Relaxed structures: P42/nmc HfO2(001) on F-43m VFeSb(100)

5 cells of HfO2(001) on 4 of VFeSb(100), with [120] along [01-1]; the film is strained by +1.8% and +1.8% in the plane and −0.6% along its normal. The learned potential PET-MAD placed the film on the substrate, for up to three pairs of terminations. DFT then relaxed up to 6 Å on each side of the interface, with the rest of the substrate held and the rest of the film rigid, and the same atoms of each slab alone.

The interface (32 Fe, 35 Hf, 70 O, 32 Sb and 32 V atoms), relaxed in r2SCAN+rVV10:
201
Lattice="0 8.1151 0 -8.1151 0 0 0 0 56" pbc="T T F"
Fe -4.058 2.031 7.512
Fe -0.001 6.089 7.512
Sb -0.007 0.324 8.436
Sb -0.006 3.736 8.437
Sb -4.064 4.382 8.436
Sb -4.064 7.794 8.437
V -5.78 2.034 8.815
V -2.354 2.031 8.816
V -6.411 6.089 8.816
V -1.723 6.091 8.815
Fe -6.091 0.003 10.054
Fe -2.033 0.001 10.054
Fe -6.09 4.059 10.054
Fe -2.034 4.061 10.054
V -4.057 0.002 11.437
V 0 0.003 11.436
V -4.058 4.061 11.436
V 0 4.06 11.437
Sb -6.087 2.03 11.533
Sb -2.029 2.031 11.532
Sb -6.087 6.088 11.532
Sb -2.03 6.088 11.533
Fe -4.058 2.029 12.929
Fe 0 2.029 12.929
Fe -4.058 6.086 12.929
Fe 0 6.086 12.929
Sb -4.058 0 14.363
Sb 0 0 14.363
V -6.086 2.029 14.363
V -2.029 2.029 14.363
Sb -4.058 4.058 14.363
Sb 0 4.058 14.363
V -6.086 6.086 14.363
V -2.029 6.086 14.363
Fe -6.086 0 15.798
Fe -2.029 0 15.798
Fe -6.086 4.058 15.798
Fe -2.029 4.058 15.798
V -4.058 0 17.233
V 0 0 17.233
Sb -6.086 2.029 17.233
Sb -2.029 2.029 17.233
V -4.058 4.058 17.233
V 0 4.058 17.233
Sb -6.086 6.086 17.233
Sb -2.029 6.086 17.233
Fe -4.058 2.029 18.667
Fe 0 2.029 18.667
Fe -4.058 6.086 18.667
Fe 0 6.086 18.667
Sb -4.058 0 20.102
Sb 0 0 20.102
V -6.086 2.029 20.102
V -2.029 2.029 20.102
Sb -4.058 4.058 20.102
Sb 0 4.058 20.102
V -6.086 6.086 20.102
V -2.029 6.086 20.102
Fe -6.086 0 21.536
Fe -2.029 0 21.536
Fe -6.086 4.058 21.536
Fe -2.029 4.058 21.536
V -4.058 0 22.971
V 0 0 22.971
Sb -6.086 2.029 22.971
Sb -2.029 2.029 22.971
V -4.058 4.058 22.971
V 0 4.058 22.971
Sb -6.086 6.086 22.971
Sb -2.029 6.086 22.971
Fe -4.058 2.029 24.405
Fe 0 2.029 24.405
Fe -4.058 6.086 24.405
Fe 0 6.086 24.405
Sb -0.007 0.002 25.846
Sb -8.103 4.051 25.815
Sb -4.063 4.057 25.751
V -6.087 6.101 25.812
V -6.074 2.007 25.862
V -2.024 2.03 25.851
V -2.013 6.085 25.869
Sb -4.035 8.106 25.932
Fe -6.024 4.02 27.2
Fe -2.083 4.073 27.195
Fe -6.138 0.025 27.298
Fe -1.945 0.008 27.394
V -4.076 4.197 28.519
V -0.086 3.97 28.636
Sb -6.366 6.035 28.596
Sb -5.879 2.042 28.731
V -0.068 0.152 28.779
Sb -2.192 2.123 28.763
Sb -1.933 6.007 28.819
V -3.942 8.059 29.014
Fe -8.084 2.349 29.843
Fe -4.222 6.295 29.781
O -0.37 7.864 30.846
O -3.954 0.854 31.026
O -2.779 4.04 31.243
O -5.455 6.228 31.253
O -7.213 2.823 31.413
Hf -2.186 0.194 31.77
Hf -5.425 1.943 31.961
Hf -0.916 3.526 32.082
Hf -7.162 6.879 32.103
Hf -3.95 5.249 32.235
O -8.079 5.236 32.762
O -6.438 0.494 32.916
O -1.704 1.813 32.899
O -5.055 3.663 33.04
O -3.022 6.903 32.961
O -0.69 7.642 33.556
O -4.219 1.344 33.676
O -7.752 2.969 33.831
O -2.49 4.482 33.757
O -5.793 6.208 33.765
Hf -0.337 1.264 34.589
Hf -6.759 4.516 34.593
Hf -3.534 2.943 34.679
Hf -1.836 6.247 34.674
Hf -5.157 7.907 34.7
O -6.719 0.741 35.608
O -1.827 2.238 35.642
O -5.013 3.966 35.64
O -0.086 5.588 35.566
O -3.396 7.214 35.578
O -4.263 1.476 36.235
O -1.022 7.923 36.19
O -7.422 3.228 36.306
O -2.561 4.804 36.268
O -5.79 6.506 36.313
Hf -2.688 0.532 37.234
Hf -5.934 2.155 37.234
Hf -1.065 3.778 37.234
Hf -4.311 5.401 37.234
Hf -7.557 7.024 37.234
O -6.743 0.53 38.254
O -1.874 2.153 38.254
O -5.12 3.776 38.254
O -0.251 5.399 38.254
O -3.497 7.022 38.254
O -4.308 1.341 38.778
O -7.554 2.964 38.778
O -2.685 4.587 38.778
O -5.931 6.21 38.778
O -1.062 7.833 38.778
Hf -0.253 1.343 39.796
Hf -3.499 2.966 39.796
Hf -6.745 4.589 39.796
Hf -1.876 6.212 39.796
Hf -5.122 7.835 39.796
O -6.747 0.528 40.815
O -1.877 2.151 40.815
O -5.124 3.774 40.815
O -0.255 5.397 40.815
O -3.501 7.02 40.815
O -4.311 1.341 41.338
O -7.557 2.964 41.338
O -2.688 4.587 41.338
O -5.934 6.21 41.338
O -1.065 7.833 41.338
Hf -2.688 0.532 42.356
Hf -5.934 2.155 42.356
Hf -1.065 3.778 42.356
Hf -4.311 5.401 42.356
Hf -7.557 7.024 42.356
O -6.737 0.526 43.347
O -1.867 2.149 43.347
O -5.114 3.772 43.347
O -0.244 5.396 43.347
O -3.491 7.018 43.347
O -4.306 1.337 43.976
O -7.552 2.96 43.976
O -2.683 4.583 43.976
O -5.929 6.206 43.976
O -1.06 7.829 43.976
Hf -0.255 1.344 44.95
Hf -3.501 2.967 44.95
Hf -6.747 4.59 44.95
Hf -1.878 6.213 44.95
Hf -5.124 7.836 44.95
O -6.761 0.501 45.895
O -1.892 2.124 45.895
O -5.138 3.747 45.895
O -0.269 5.37 45.895
O -3.515 6.993 45.895
O -4.333 1.302 46.667
O -7.579 2.925 46.667
O -2.71 4.548 46.667
O -5.956 6.171 46.667
O -1.087 7.794 46.667
Hf -2.707 0.497 47.566
Hf -5.953 2.12 47.566
Hf -1.084 3.743 47.566
Hf -4.33 5.366 47.566
Hf -7.576 6.989 47.566
O -6.769 0.497 48.48
O -1.899 2.12 48.48
O -5.146 3.743 48.48
O -0.277 5.366 48.48
O -3.522 6.989 48.48

The strained slab of P42/nmc HfO2(001) alone (35 Hf and 70 O atoms), relaxed in r2SCAN+rVV10:
105
Lattice="0 8.1151 0 -8.1151 0 0 0 0 30.72" pbc="T T F"
O -1.692 0.016 6.652
O -4.939 1.639 6.652
O -0.07 3.263 6.652
O -3.316 4.886 6.652
O -6.562 6.508 6.652
Hf -3.365 0.852 7.529
Hf -6.611 2.475 7.529
Hf -1.742 4.098 7.529
Hf -4.988 5.721 7.529
Hf -0.119 7.344 7.529
O -7.186 0.734 8.388
O -2.317 2.357 8.388
O -5.563 3.979 8.388
O -0.694 5.602 8.388
O -3.94 7.226 8.388
O -4.435 1.387 9.344
O -7.681 3.01 9.343
O -2.812 4.633 9.343
O -6.058 6.256 9.343
O -1.189 7.879 9.343
Hf -0.095 1.248 10.257
Hf -3.341 2.871 10.257
Hf -6.587 4.494 10.257
Hf -1.718 6.117 10.258
Hf -4.964 7.74 10.258
O -6.609 0.453 11.202
O -1.74 2.076 11.203
O -4.986 3.699 11.203
O -0.116 5.322 11.203
O -3.362 6.945 11.203
O -4.175 1.217 11.855
O -7.421 2.84 11.855
O -2.552 4.463 11.855
O -5.798 6.087 11.855
O -0.929 7.709 11.855
Hf -2.613 0.287 12.836
Hf -5.859 1.91 12.836
Hf -0.99 3.533 12.836
Hf -4.237 5.156 12.836
Hf -7.482 6.779 12.836
O -6.668 0.285 13.855
O -1.799 1.909 13.855
O -5.045 3.531 13.855
O -0.176 5.154 13.855
O -3.422 6.777 13.855
O -4.233 1.096 14.379
O -7.479 2.719 14.379
O -2.61 4.342 14.379
O -5.856 5.965 14.379
O -0.987 7.588 14.379
Hf -0.178 1.098 15.398
Hf -3.424 2.721 15.398
Hf -6.67 4.344 15.398
Hf -1.801 5.968 15.398
Hf -5.047 7.59 15.398
O -6.672 0.283 16.416
O -1.803 1.906 16.416
O -5.049 3.529 16.416
O -0.18 5.152 16.416
O -3.426 6.775 16.416
O -4.236 1.096 16.94
O -7.482 2.719 16.94
O -2.613 4.342 16.94
O -5.859 5.965 16.94
O -0.99 7.588 16.94
Hf -2.613 0.287 17.958
Hf -5.859 1.91 17.958
Hf -0.99 3.533 17.958
Hf -4.237 5.156 17.958
Hf -7.482 6.779 17.958
O -6.662 0.282 18.949
O -1.793 1.905 18.949
O -5.039 3.528 18.949
O -0.17 5.151 18.949
O -3.416 6.774 18.949
O -4.231 1.092 19.577
O -7.477 2.715 19.577
O -2.608 4.338 19.577
O -5.854 5.961 19.577
O -0.985 7.584 19.577
Hf -0.18 1.1 20.552
Hf -3.426 2.723 20.552
Hf -6.672 4.346 20.552
Hf -1.803 5.969 20.552
Hf -5.049 7.592 20.552
O -6.686 0.257 21.497
O -1.817 1.879 21.497
O -5.063 3.502 21.497
O -0.194 5.126 21.497
O -3.44 6.749 21.497
O -4.258 1.057 22.269
O -7.504 2.68 22.269
O -2.635 4.303 22.269
O -5.881 5.926 22.269
O -1.012 7.549 22.269
Hf -2.632 0.252 23.168
Hf -5.878 1.875 23.168
Hf -1.009 3.498 23.168
Hf -4.255 5.121 23.168
Hf -7.501 6.744 23.168
O -6.694 0.252 24.082
O -1.825 1.875 24.082
O -5.071 3.498 24.082
O -0.202 5.121 24.082
O -3.448 6.745 24.082
